Relaxed structures from a DFT study of these cases:
- MoOF4 adsorbed on a full inhibitor layer of acetylacetone (enol) (bound by Hacac → C5H7O2* + ½ H2; 3.3 per nm²) on bare Mo(110)
- the reaction [C5H7O2]* + MoOF4 → F* + [C5H7O2]MoOF3* at a full inhibitor layer of acetylacetone (enol) (bound by Hacac → C5H7O2* + ½ H2; 3.3 per nm²) on bare Mo(110)
- the reaction MoOF4 → MoF4* + O* at a full inhibitor layer of acetylacetone (enol) (bound by Hacac → C5H7O2* + ½ H2; 3.3 per nm²) on bare Mo(110)
- the reaction MoOF4 → MoOF3* + F* at a full inhibitor layer of acetylacetone (enol) (bound by Hacac → C5H7O2* + ½ H2; 3.3 per nm²) on bare Mo(110)
- MoOF4 adsorbed on a full inhibitor layer of acetylacetone (enol) (bound by Hacac → C5H7O2* + ½ H2; 3.3 per nm²), less one molecule per cell, on bare Mo(110)
- the reaction MoOF4 → MoOF3* + F* at a full inhibitor layer of acetylacetone (enol) (bound by Hacac → C5H7O2* + ½ H2; 3.3 per nm²), less one molecule per cell, on bare Mo(110)

They can include metastable forms and reference structures, such as a clean host or a free molecule. Learned potentials proposed many of the starting structures, and made any amorphous part.

A slab (C25F4H35Mo89O11, net moment 1.1 μB), relaxed in r2SCAN+rVV10 with the first 44 atoms held:
164
Lattice="12.9631 0 0 -6.1003 11.8623 0 0 0 27.5" pbc="T T F"
Mo 6.482 0 6
Mo 9.15 0.539 6
Mo 11.819 1.078 6
Mo 1.525 1.618 6
Mo 4.194 2.157 6
Mo 6.863 2.696 6
Mo 9.532 3.235 6
Mo -0.762 3.774 6
Mo 1.906 4.314 6
Mo 4.575 4.853 6
Mo 7.244 5.392 6
Mo -3.05 5.931 6
Mo -0.381 6.47 6
Mo 2.288 7.01 6
Mo 4.957 7.549 6
Mo 7.625 8.088 6
Mo -2.669 8.627 6
Mo 0 9.166 6
Mo 2.669 9.706 6
Mo 5.338 10.245 6
Mo -4.957 10.784 6
Mo -2.288 11.323 6
Mo 0 0 8.223
Mo 2.669 0.539 8.223
Mo 5.338 1.078 8.223
Mo 8.007 1.618 8.223
Mo 10.676 2.157 8.223
Mo 0.381 2.696 8.223
Mo 3.05 3.235 8.223
Mo 5.719 3.774 8.223
Mo 8.388 4.314 8.223
Mo -1.906 4.853 8.223
Mo 0.763 5.392 8.223
Mo 3.431 5.931 8.223
Mo 6.1 6.47 8.223
Mo 8.769 7.01 8.223
Mo -1.525 7.549 8.223
Mo 1.144 8.088 8.223
Mo 3.813 8.627 8.223
Mo 6.482 9.166 8.223
Mo -3.813 9.706 8.223
Mo -1.144 10.245 8.223
Mo 1.525 10.784 8.223
Mo 4.194 11.323 8.223
Mo 11.824 1.081 10.448
Mo 6.845 2.667 10.443
Mo 9.518 3.266 10.443
Mo 1.895 4.281 10.42
Mo 4.579 4.877 10.418
Mo 4.963 7.569 10.446
Mo -2.672 8.624 10.412
Mo 0.007 9.187 10.444
Mo 5.358 10.244 10.44
Mo -2.267 11.314 10.437
Mo 6.498 0.02 10.507
Mo 9.146 0.534 10.464
Mo 1.509 1.601 10.463
Mo 4.205 2.164 10.49
Mo -0.755 3.775 10.471
Mo 7.269 5.404 10.477
Mo -3.037 5.945 10.454
Mo -0.384 6.472 10.459
Mo 2.268 7.024 10.46
Mo 7.654 8.072 10.464
Mo 2.68 9.721 10.504
Mo -4.963 10.775 10.454
Mo 8.357 4.288 12.546
Mo 3.413 5.895 12.484
Mo 2.7 0.534 12.617
Mo 10.724 2.141 12.58
Mo 3.08 3.254 12.58
Mo 0.845 5.461 12.644
Mo -1.52 7.679 12.578
Mo 1.136 8.101 12.629
Mo 3.823 8.68 12.626
Mo 6.427 9.058 12.622
Mo -1.192 10.254 12.587
Mo 12.869 0.005 12.651
Mo 8.052 1.627 12.68
Mo 5.749 3.776 12.722
Mo 6.145 6.457 12.663
Mo -3.825 9.73 12.654
Mo 1.483 10.791 12.666
Mo 4.232 11.26 12.708
Mo 5.305 1.127 12.81
Mo 0.3 2.894 12.755
Mo -1.925 4.896 12.838
Mo 8.892 7.031 12.809
O 1.896 2.017 13.786
O 0.032 6.875 14.018
O -4.659 11.285 14.03
O 9.395 5.27 14.144
O 4.636 6.446 14.115
O 2.75 11.823 14.118
O -1.453 3.276 14.166
F 0.947 4.244 14.302
O 2.55 8.146 14.336
O 5.917 2.486 14.381
O 5.608 11.371 14.364
C 5.286 5.263 14.507
C -1.182 6.16 14.537
O 0.425 10.01 14.48
C 9.33 2.298 14.646
C 4.309 4.132 14.558
C -2.321 7.165 14.572
C -4.677 9.979 14.64
F 4.83 0.173 14.674
C 10.786 2.192 14.72
C 8.478 1.137 14.786
H 3.341 4.464 14.948
C 9.354 6.527 14.872
C 6.94 9.455 14.88
C 5.726 10.133 14.886
Mo 3.248 1.483 15.122
H 8.867 3.183 15.09
C 4.818 2.883 15.216
H -2.137 8.054 15.184
H 6.763 6.463 15.371
H 6.946 8.538 15.458
C 6.237 5.544 15.624
C 2.261 7.943 15.591
H 3.686 10.101 15.594
H -2.78 10.221 15.607
H 6.979 4.756 15.706
C 0.459 9.66 15.726
H 6.713 0.435 15.798
H -0.443 1.453 15.766
C -3.793 9.915 15.847
C 11.464 1.664 15.942
H 0.019 4.987 15.928
C -0.858 5.626 15.918
H 2.4 5.866 15.927
C 4.679 9.776 15.893
C 7.67 0.899 16.011
H 4.679 8.706 16.086
F 2.152 2.678 16.185
H 3.923 6.705 16.18
H -3.772 8.898 16.23
H 10.969 0.768 16.306
H -1.704 5.039 16.279
C 8.98 6.416 16.339
C 2.851 6.785 16.321
C 1.335 8.713 16.255
H -1.102 11.028 16.394
H 7.499 1.839 16.526
H 8.757 5.381 16.595
H 5.743 5.675 16.596
H -0.702 6.467 16.608
H 8.121 7.017 16.634
H -4.172 10.571 16.638
H 8.245 0.246 16.683
H 11.403 2.436 16.72
C 5.15 2.916 16.707
C -0.534 10.174 16.725
F 3.396 0.52 16.764
H 4.938 10.284 16.831
H 6.067 3.464 16.92
H -3.14 6.728 16.957
H -1.229 9.373 17.001
H 5.26 1.912 17.114
H 4.321 3.393 17.233
H 1.186 8.481 17.302
H 2.615 6.842 17.382
H 0.002 10.437 17.64

A slab (C25F4H35Mo89O11), relaxed in r2SCAN+rVV10 with the first 44 atoms held:
164
Lattice="12.9631 0 0 -6.1003 11.8623 0 0 0 27.5" pbc="T T F"
Mo 6.482 0 6
Mo 9.15 0.539 6
Mo 11.819 1.078 6
Mo 1.525 1.618 6
Mo 4.194 2.157 6
Mo 6.863 2.696 6
Mo 9.532 3.235 6
Mo -0.762 3.774 6
Mo 1.906 4.314 6
Mo 4.575 4.853 6
Mo 7.244 5.392 6
Mo -3.05 5.931 6
Mo -0.381 6.47 6
Mo 2.288 7.01 6
Mo 4.957 7.549 6
Mo 7.625 8.088 6
Mo -2.669 8.627 6
Mo 0 9.166 6
Mo 2.669 9.706 6
Mo 5.338 10.245 6
Mo -4.957 10.784 6
Mo -2.288 11.323 6
Mo 0 0 8.223
Mo 2.669 0.539 8.223
Mo 5.338 1.078 8.223
Mo 8.007 1.618 8.223
Mo 10.676 2.157 8.223
Mo 0.381 2.696 8.223
Mo 3.05 3.235 8.223
Mo 5.719 3.774 8.223
Mo 8.388 4.314 8.223
Mo -1.906 4.853 8.223
Mo 0.763 5.392 8.223
Mo 3.431 5.931 8.223
Mo 6.1 6.47 8.223
Mo 8.769 7.01 8.223
Mo -1.525 7.549 8.223
Mo 1.144 8.088 8.223
Mo 3.813 8.627 8.223
Mo 6.482 9.166 8.223
Mo -3.813 9.706 8.223
Mo -1.144 10.245 8.223
Mo 1.525 10.784 8.223
Mo 4.194 11.323 8.223
Mo 9.147 0.504 10.44
Mo 11.807 1.062 10.41
Mo 1.535 1.618 10.414
Mo 6.873 2.689 10.425
Mo 9.525 3.265 10.449
Mo -0.769 3.762 10.445
Mo 1.904 4.321 10.359
Mo 7.657 8.061 10.445
Mo -2.682 8.656 10.435
Mo 5.343 10.232 10.427
Mo 6.492 0 10.5
Mo 4.236 2.162 10.457
Mo 4.581 4.848 10.465
Mo 7.23 5.391 10.454
Mo -3.02 5.963 10.481
Mo -0.404 6.463 10.458
Mo 2.282 7.019 10.483
Mo 4.949 7.53 10.462
Mo 0.008 9.214 10.505
Mo 2.671 9.704 10.516
Mo -4.981 10.783 10.498
Mo -2.307 11.309 10.455
Mo 0.731 5.359 12.531
Mo 0.03 0.07 12.608
Mo 2.662 0.607 12.579
Mo 5.199 1.06 12.603
Mo 10.716 2.088 12.556
Mo 0.375 2.771 12.594
Mo 2.941 3.206 12.571
Mo 8.465 4.363 12.595
Mo 8.762 7.035 12.606
Mo -1.483 7.611 12.628
Mo 3.778 8.648 12.6
Mo 6.395 9.058 12.615
Mo 8.056 1.616 12.689
Mo 3.449 5.822 12.655
Mo 6.059 6.467 12.653
Mo 1.073 8.082 12.7
Mo -1.121 10.282 12.691
Mo 4.17 11.326 12.653
Mo 5.838 3.708 12.791
Mo -3.796 9.709 12.752
Mo 1.603 10.843 12.877
Mo -2.065 4.812 13.009
O 7.432 3.202 13.855
O 1.808 6.354 14.006
O 5.828 10.826 13.982
O -4.587 11.571 14.063
O -1.193 2.991 14.163
O 4.775 6.283 14.241
O 5.132 2.281 14.311
O 2.404 8.868 14.31
C 3.718 4.163 14.488
C 7.627 9.335 14.541
O 0.16 10.51 14.515
O 2.982 11.437 14.463
C 9.665 1.929 14.607
C 3.836 2.71 14.584
C 5.028 4.914 14.602
C 0.552 6.002 14.588
F 8.182 6.41 14.632
C -0.23 7.261 14.571
C 11.098 1.853 14.677
C 6.193 9.643 14.656
C 8.689 0.87 14.776
O -2.074 5.844 14.806
C -1.663 7.169 14.782
C -4.293 10.362 14.765
H 9.203 2.861 14.938
H 2.935 4.575 15.126
H 7.831 8.44 15.123
H 0.178 8.062 15.182
H -0.108 0.885 15.466
H 3.177 0.925 15.547
Mo 9.344 4.864 15.479
H -1.951 9.107 15.498
H 1.096 4.184 15.612
C 2.296 8.803 15.622
H 6.733 0.786 15.689
C 3.184 1.995 15.728
C 11.834 1.14 15.754
C 0.573 5.122 15.802
H 3.894 7.383 15.771
H -3.323 8.045 15.797
C -2.245 8.101 15.786
C 0.335 10.331 15.793
C 7.759 1.023 15.943
H 2.15 2.314 15.857
H 4.494 9.752 15.942
H 11.3 0.235 16.034
C 5.545 4.89 16.012
C 5.544 9.467 15.983
H -0.447 4.865 16.081
H 6.395 5.555 16.148
C -4 10.628 16.218
H -1.229 11.698 16.242
H 7.767 2.053 16.285
H 5.838 3.887 16.306
H 5.648 8.435 16.313
C 1.375 9.568 16.316
C 3.071 7.769 16.361
H -3.046 11.104 16.395
F 10.576 3.822 16.481
F 8.022 3.975 16.481
H 11.86 1.812 16.617
H 2.4 6.931 16.568
H -4.781 11.291 16.608
H 3.736 2.195 16.656
H 4.734 5.231 16.672
H 1.036 5.616 16.666
H 6.04 10.106 16.724
H 8.103 0.383 16.762
H -1.886 7.877 16.798
H -4.034 9.705 16.793
C -0.628 10.95 16.752
F 9.296 6.184 16.856
H -1.277 10.199 17.205
H 3.422 8.146 17.322
H 1.393 9.469 17.395
H -0.078 11.435 17.559

A slab (C25F4H35Mo89O11), relaxed in r2SCAN+rVV10 with the first 44 atoms held:
164
Lattice="12.9631 0 0 -6.1003 11.8623 0 0 0 27.5" pbc="T T F"
Mo 6.482 0 6
Mo 9.15 0.539 6
Mo 11.819 1.078 6
Mo 1.525 1.618 6
Mo 4.194 2.157 6
Mo 6.863 2.696 6
Mo 9.532 3.235 6
Mo -0.762 3.774 6
Mo 1.906 4.314 6
Mo 4.575 4.853 6
Mo 7.244 5.392 6
Mo -3.05 5.931 6
Mo -0.381 6.47 6
Mo 2.288 7.01 6
Mo 4.957 7.549 6
Mo 7.625 8.088 6
Mo -2.669 8.627 6
Mo 0 9.166 6
Mo 2.669 9.706 6
Mo 5.338 10.245 6
Mo -4.957 10.784 6
Mo -2.288 11.323 6
Mo 0 0 8.223
Mo 2.669 0.539 8.223
Mo 5.338 1.078 8.223
Mo 8.007 1.618 8.223
Mo 10.676 2.157 8.223
Mo 0.381 2.696 8.223
Mo 3.05 3.235 8.223
Mo 5.719 3.774 8.223
Mo 8.388 4.314 8.223
Mo -1.906 4.853 8.223
Mo 0.763 5.392 8.223
Mo 3.431 5.931 8.223
Mo 6.1 6.47 8.223
Mo 8.769 7.01 8.223
Mo -1.525 7.549 8.223
Mo 1.144 8.088 8.223
Mo 3.813 8.627 8.223
Mo 6.482 9.166 8.223
Mo -3.813 9.706 8.223
Mo -1.144 10.245 8.223
Mo 1.525 10.784 8.223
Mo 4.194 11.323 8.223
Mo 9.151 0.512 10.448
Mo 11.804 1.059 10.415
Mo 1.536 1.607 10.414
Mo 6.879 2.684 10.422
Mo 9.525 3.274 10.448
Mo -0.77 3.754 10.427
Mo 1.903 4.319 10.363
Mo 7.653 8.064 10.442
Mo -2.678 8.659 10.432
Mo 5.337 10.231 10.437
Mo 6.499 0.002 10.501
Mo 4.232 2.159 10.46
Mo 4.571 4.844 10.467
Mo 7.232 5.386 10.457
Mo -3.021 5.973 10.469
Mo -0.403 6.476 10.454
Mo 2.28 7.018 10.491
Mo 4.944 7.525 10.46
Mo 0.005 9.207 10.509
Mo 2.671 9.705 10.53
Mo -4.982 10.782 10.495
Mo -2.308 11.305 10.455
Mo 0.717 5.358 12.52
Mo 0.026 0.065 12.621
Mo 2.665 0.585 12.586
Mo 5.207 1.049 12.591
Mo 10.71 2.103 12.567
Mo 0.384 2.734 12.595
Mo 2.928 3.19 12.586
Mo 8.407 4.419 12.561
Mo 6.027 6.472 12.643
Mo 8.786 7.034 12.574
Mo 3.767 8.647 12.613
Mo 6.394 9.04 12.607
Mo 8.071 1.658 12.707
Mo 3.453 5.809 12.683
Mo -1.489 7.571 12.668
Mo 1.064 8.06 12.72
Mo -1.122 10.263 12.685
Mo 4.162 11.357 12.677
Mo 5.816 3.708 12.766
Mo -1.909 4.834 12.83
Mo -3.789 9.7 12.765
Mo 1.607 10.86 12.87
O 7.427 3.266 13.837
O 1.764 6.339 14.022
O 5.823 10.829 14.001
O -4.579 11.515 14.065
O -1.232 3.068 14.153
O 5.132 2.268 14.282
O 4.812 6.236 14.284
O 2.389 8.875 14.307
C 3.73 4.142 14.515
F 8.28 6.003 14.477
C 7.602 9.29 14.532
O 0.156 10.479 14.478
O 2.956 11.53 14.482
C 3.83 2.686 14.58
C 5.058 4.855 14.588
C 0.524 5.913 14.603
C -0.318 7.13 14.647
C 6.166 9.623 14.649
C 11.06 1.91 14.67
C 9.629 2.039 14.687
C -1.762 6.957 14.745
C 8.663 0.968 14.805
C -4.307 10.306 14.782
O -2.191 5.584 14.869
H 9.23 3.002 14.991
H 7.775 8.389 15.12
H 2.97 4.568 15.171
H 0.04 7.908 15.323
H -0.112 0.99 15.446
H 3.174 0.888 15.522
H 1.11 4.067 15.545
H -2.232 8.868 15.499
H 6.678 0.776 15.645
C 2.266 8.787 15.619
C 11.824 1.214 15.742
C 3.21 1.953 15.73
C 0.604 5 15.789
H 3.842 7.336 15.766
H -3.5 7.762 15.783
C -2.407 7.832 15.783
C 0.296 10.291 15.759
C 7.673 1.101 15.926
H 2.188 2.286 15.906
C 5.736 4.734 15.922
H 4.459 9.728 15.922
H 11.319 0.29 16.018
H 6.573 5.418 15.989
C 5.509 9.444 15.971
H 6.09 3.72 16.092
H -0.404 4.752 16.112
H -1.315 11.611 16.143
H 7.606 2.144 16.219
C -4.068 10.571 16.245
Mo 9.432 5.531 16.277
H 5.614 8.413 16.303
C 1.335 9.547 16.304
C 3.033 7.747 16.359
H -3.16 11.118 16.458
H 11.845 1.871 16.62
H 3.8 2.119 16.642
H 1.107 5.468 16.644
H 2.347 6.928 16.592
H -4.908 11.164 16.627
H 5.022 5 16.714
H 5.994 10.085 16.717
C -0.723 10.873 16.677
H 8.024 0.523 16.79
H -2.012 7.664 16.796
H -4.054 9.637 16.807
F 8.588 3.976 16.893
F 8.073 6.642 16.977
H -1.379 10.103 17.087
H 3.406 8.131 17.309
H 1.33 9.439 17.383
F -2.155 5.201 17.538
H -0.228 11.358 17.521

A slab (C25F4H35Mo89O11, net moment 1.6 μB), relaxed in r2SCAN+rVV10 with the first 44 atoms held:
164
Lattice="12.9631 0 0 -6.1003 11.8623 0 0 0 27.5" pbc="T T F"
Mo 6.482 0 6
Mo 9.15 0.539 6
Mo 11.819 1.078 6
Mo 1.525 1.618 6
Mo 4.194 2.157 6
Mo 6.863 2.696 6
Mo 9.532 3.235 6
Mo -0.762 3.774 6
Mo 1.906 4.314 6
Mo 4.575 4.853 6
Mo 7.244 5.392 6
Mo -3.05 5.931 6
Mo -0.381 6.47 6
Mo 2.288 7.01 6
Mo 4.957 7.549 6
Mo 7.625 8.088 6
Mo -2.669 8.627 6
Mo 0 9.166 6
Mo 2.669 9.706 6
Mo 5.338 10.245 6
Mo -4.957 10.784 6
Mo -2.288 11.323 6
Mo 0 0 8.223
Mo 2.669 0.539 8.223
Mo 5.338 1.078 8.223
Mo 8.007 1.618 8.223
Mo 10.676 2.157 8.223
Mo 0.381 2.696 8.223
Mo 3.05 3.235 8.223
Mo 5.719 3.774 8.223
Mo 8.388 4.314 8.223
Mo -1.906 4.853 8.223
Mo 0.763 5.392 8.223
Mo 3.431 5.931 8.223
Mo 6.1 6.47 8.223
Mo 8.769 7.01 8.223
Mo -1.525 7.549 8.223
Mo 1.144 8.088 8.223
Mo 3.813 8.627 8.223
Mo 6.482 9.166 8.223
Mo -3.813 9.706 8.223
Mo -1.144 10.245 8.223
Mo 1.525 10.784 8.223
Mo 4.194 11.323 8.223
Mo 9.146 0.506 10.444
Mo 11.804 1.062 10.416
Mo 1.534 1.617 10.416
Mo 6.872 2.686 10.425
Mo 9.526 3.265 10.445
Mo -0.771 3.76 10.442
Mo 1.905 4.32 10.36
Mo 7.655 8.059 10.447
Mo -2.681 8.66 10.43
Mo 5.342 10.233 10.427
Mo 6.493 0.001 10.501
Mo 4.234 2.161 10.458
Mo 4.583 4.85 10.466
Mo 7.232 5.391 10.453
Mo -3.021 5.966 10.468
Mo -0.403 6.464 10.458
Mo 2.283 7.019 10.485
Mo 4.948 7.53 10.465
Mo 0.005 9.211 10.508
Mo 2.669 9.703 10.521
Mo -4.984 10.784 10.499
Mo -2.309 11.31 10.457
Mo 0.731 5.359 12.526
Mo 0.028 0.073 12.614
Mo 2.66 0.605 12.583
Mo 5.202 1.059 12.601
Mo 10.713 2.096 12.562
Mo 0.372 2.772 12.603
Mo 2.939 3.205 12.575
Mo 8.473 4.364 12.563
Mo 8.782 7.033 12.597
Mo -1.489 7.589 12.625
Mo 3.778 8.649 12.605
Mo 6.391 9.056 12.612
Mo 8.066 1.625 12.697
Mo 3.454 5.824 12.662
Mo 6.058 6.452 12.677
Mo 1.07 8.078 12.709
Mo -1.122 10.278 12.687
Mo 4.167 11.326 12.658
Mo 5.832 3.707 12.774
Mo -3.795 9.7 12.754
Mo -2.036 4.845 12.948
Mo 1.604 10.846 12.877
O 7.442 3.246 13.846
O 1.806 6.351 14.002
O 5.831 10.826 13.987
O -4.583 11.544 14.058
O -1.237 3.044 14.165
O 5.144 2.286 14.302
O 4.768 6.292 14.26
O 2.405 8.859 14.319
C 3.731 4.165 14.491
F 8.047 6.259 14.518
C 7.62 9.312 14.535
O 0.159 10.486 14.507
O 2.978 11.449 14.469
C 9.645 1.947 14.637
C 3.848 2.713 14.584
C 5.04 4.92 14.595
C 0.555 5.98 14.588
C -0.248 7.225 14.578
C 11.08 1.886 14.679
C 6.187 9.635 14.655
C 8.678 0.879 14.788
O -2.073 5.773 14.848
C -1.678 7.09 14.789
C -4.294 10.335 14.767
H 9.172 2.875 14.962
H 2.954 4.58 15.133
H 7.814 8.413 15.117
H 0.141 8.033 15.194
H -0.095 0.961 15.447
H 3.184 0.925 15.539
H -1.965 9.042 15.49
H 1.125 4.164 15.598
C 2.29 8.791 15.63
H 6.709 0.748 15.66
C 11.843 1.187 15.746
C 3.204 1.994 15.729
Mo 9.291 4.851 15.662
H -3.361 8 15.742
C 0.592 5.093 15.796
H 3.891 7.373 15.791
C -2.282 8.04 15.764
C 0.321 10.307 15.787
C 7.72 1.022 15.932
H 2.175 2.322 15.875
H 4.487 9.75 15.939
H 11.336 0.265 16.023
C 5.605 4.865 15.982
C 5.536 9.465 15.981
H -0.425 4.824 16.076
H 6.452 5.535 16.107
H 5.923 3.859 16.239
C -4.014 10.604 16.22
H -1.257 11.66 16.217
H 7.694 2.056 16.263
H 5.641 8.435 16.318
C 1.363 9.553 16.318
C 3.066 7.763 16.376
H -3.077 11.111 16.4
H 11.856 1.854 16.614
H 2.395 6.925 16.587
H -4.817 11.239 16.612
H 3.77 2.18 16.652
F 10.596 3.877 16.653
H 4.819 5.179 16.683
H 1.053 5.588 16.661
H 6.031 10.107 16.72
C -0.655 10.918 16.735
H 8.067 0.406 16.769
F 8.048 3.895 16.753
H -1.961 7.808 16.787
H -4.018 9.677 16.79
F 9.054 6.274 16.897
H -1.303 10.163 17.181
H 3.413 8.145 17.336
H 1.372 9.453 17.397
H -0.117 11.409 17.548

A slab (C25F4H35Mo89O11), relaxed in r2SCAN+rVV10 with the first 44 atoms held:
164
Lattice="12.9631 0 0 -6.1003 11.8623 0 0 0 27.5" pbc="T T F"
Mo 6.482 0 6
Mo 9.15 0.539 6
Mo 11.819 1.078 6
Mo 1.525 1.618 6
Mo 4.194 2.157 6
Mo 6.863 2.696 6
Mo 9.532 3.235 6
Mo -0.762 3.774 6
Mo 1.906 4.314 6
Mo 4.575 4.853 6
Mo 7.244 5.392 6
Mo -3.05 5.931 6
Mo -0.381 6.47 6
Mo 2.288 7.01 6
Mo 4.957 7.549 6
Mo 7.625 8.088 6
Mo -2.669 8.627 6
Mo 0 9.166 6
Mo 2.669 9.706 6
Mo 5.338 10.245 6
Mo -4.957 10.784 6
Mo -2.288 11.323 6
Mo 0 0 8.223
Mo 2.669 0.539 8.223
Mo 5.338 1.078 8.223
Mo 8.007 1.618 8.223
Mo 10.676 2.157 8.223
Mo 0.381 2.696 8.223
Mo 3.05 3.235 8.223
Mo 5.719 3.774 8.223
Mo 8.388 4.314 8.223
Mo -1.906 4.853 8.223
Mo 0.763 5.392 8.223
Mo 3.431 5.931 8.223
Mo 6.1 6.47 8.223
Mo 8.769 7.01 8.223
Mo -1.525 7.549 8.223
Mo 1.144 8.088 8.223
Mo 3.813 8.627 8.223
Mo 6.482 9.166 8.223
Mo -3.813 9.706 8.223
Mo -1.144 10.245 8.223
Mo 1.525 10.784 8.223
Mo 4.194 11.323 8.223
Mo 11.796 1.071 10.434
Mo 6.86 2.678 10.426
Mo 9.53 3.242 10.448
Mo -0.759 3.753 10.436
Mo 1.889 4.343 10.403
Mo 7.28 5.399 10.446
Mo -0.357 6.497 10.428
Mo 2.308 7.03 10.44
Mo 7.638 8.046 10.429
Mo -2.678 8.629 10.418
Mo 5.347 10.245 10.446
Mo -2.28 11.322 10.447
Mo 6.503 0.011 10.505
Mo 9.158 0.531 10.45
Mo 1.535 1.612 10.458
Mo 4.202 2.157 10.5
Mo 4.586 4.859 10.496
Mo -3.008 5.931 10.454
Mo 4.982 7.554 10.473
Mo -0.004 9.18 10.499
Mo 2.664 9.694 10.529
Mo -4.975 10.792 10.489
Mo 0.351 2.69 12.546
Mo 0.815 5.414 12.519
Mo -0.024 0.105 12.623
Mo 5.216 1.15 12.632
Mo 8.345 4.298 12.557
Mo -1.859 4.926 12.608
Mo 3.473 5.886 12.586
Mo -1.495 7.595 12.601
Mo 3.773 8.651 12.623
Mo 6.484 9.112 12.629
Mo -3.829 9.718 12.574
Mo -1.148 10.344 12.635
Mo 2.605 0.542 12.687
Mo 8.103 1.65 12.676
Mo 10.761 2.199 12.692
Mo 2.943 3.268 12.689
Mo 5.878 3.794 12.697
Mo 6.143 6.416 12.74
Mo 8.78 6.994 12.746
Mo 1.154 7.979 12.724
Mo 1.438 10.861 12.7
Mo 4.137 11.307 12.665
O 9.594 5.21 14.041
O 5.793 10.833 14.012
O 8.701 0.085 14.148
F 1.168 3.8 14.133
O 4.706 6.6 14.206
O 1.344 0.215 14.312
O 5.26 2.529 14.276
O -0.357 7.964 14.337
O 2.442 8.467 14.38
C 3.828 4.433 14.451
C 5.09 5.254 14.53
C 7.789 9.663 14.546
O 0.251 10.524 14.535
C 3.974 2.979 14.628
C -1.209 6.893 14.598
C -2.604 7.367 14.634
C -4.259 10.812 14.598
C 8.363 1.338 14.742
C 9.485 2.275 14.681
C 6.327 9.707 14.663
C 9.287 6.389 14.794
C 10.81 1.778 15.053
H 9.24 3.26 15.065
H 3.049 4.832 15.109
H 8.166 8.824 15.123
H -2.76 8.293 15.178
H 0.328 5.565 15.292
O -1.261 2.732 15.481
H -2.425 11.371 15.487
H -1.318 5.013 15.621
C -0.68 5.89 15.559
H 6.468 1.017 15.693
C 2.263 8.487 15.674
H 4.101 11.635 15.698
H 4.571 9.356 15.812
C 0.441 10.236 15.778
C -3.328 10.841 15.764
H 3.403 1.315 15.864
C 7.475 1.335 15.934
C 3.446 2.396 15.898
C 5.727 5.198 15.893
C 5.653 9.283 15.921
C 10.862 0.583 15.981
H 6.271 4.263 16.029
H 6.408 6.032 16.02
H 11.875 0.2 16.06
H 2.44 2.759 16.095
H 3.904 7.183 16.093
H 5.909 8.247 16.14
H -3.05 9.837 16.075
H 8.202 5.197 16.21
C 8.843 6.072 16.191
H 7.417 2.353 16.32
C 1.413 9.37 16.299
H 2.312 6.532 16.452
C 2.932 7.437 16.496
H -0.959 11.718 16.526
H -0.625 6.348 16.556
H 8.313 6.913 16.644
H -3.803 11.351 16.611
H 7.894 0.702 16.725
H 4.093 2.698 16.734
H 4.955 5.255 16.671
F 0.696 1.317 16.818
H 9.716 5.853 16.815
H 5.957 9.905 16.772
C -0.454 10.814 16.84
H 10.521 0.919 16.976
H -1.202 10.078 17.14
Mo -0.512 2.709 17.251
O 0.475 4.046 17.39
H 1.392 9.283 17.378
H 3.009 7.735 17.54
H 0.144 11.038 17.724
F 10.726 3.359 17.755
F -0.635 1.821 18.893
